Relaxed crystal structures

BiOF (P42/m), relaxed in r2SCAN:
{"group": "P4_2/m", "cell": {"a": 7.729, "c": 3.685}, "sites": [["Bi", "4j", 0.2479, 0.1889, 0], ["O", "4j", 0.9761, 0.2151, 0], ["F", "4j", 0.6104, 0.2072, 0]]}

BiOF (I-4), relaxed in r2SCAN:
{"group": "I-4", "cell": {"a": 10.038, "c": 4.521}, "sites": [["Bi", "8g", 0.1801, 0.0701, 0.2693], ["O", "8g", 0.1297, 0.025, 0.7534], ["F", "8g", 0.3263, 0.2291, -0.0057]]}

BiOF (P4122), relaxed in r2SCAN:
{"group": "P4_122", "cell": {"a": 4.528, "c": 11.774}, "sites": [["Bi", "4a", 0, 0.3301, 0], ["O", "4c", -0.0076, -0.0076, 0.375], ["F", "4b", 0.5, 0.2749, 0]]}

BiOF (I41md), relaxed in r2SCAN:
{"group": "I4_1md", "cell": {"a": 4.552, "c": 11.718}, "sites": [["Bi", "4a", 0, 0, 0], ["O", "4a", 0, 0, 0.1817], ["F", "4a", 0, 0, 0.7628]]}

BiOF (I-4), relaxed in r2SCAN:
{"group": "I-4", "cell": {"a": 7.187, "c": 7.509}, "sites": [["Bi", "8g", 0.2129, 0.1938, 0.1482], ["O", "8g", 0.2024, 0.0811, 0.8518], ["F", "8g", 0.286, 0.0636, 0.477]]}

BiOF (R3), relaxed in r2SCAN:
{"group": "R3", "cell": {"a": 7.102, "c": 13.615}, "sites": [["Bi", "9b", 0.3252, 0.0232, 0], ["O", "9b", 0.2497, 0.2723, 0.005], ["F", "9b", 0.3545, 0.0208, 0.1658]]}
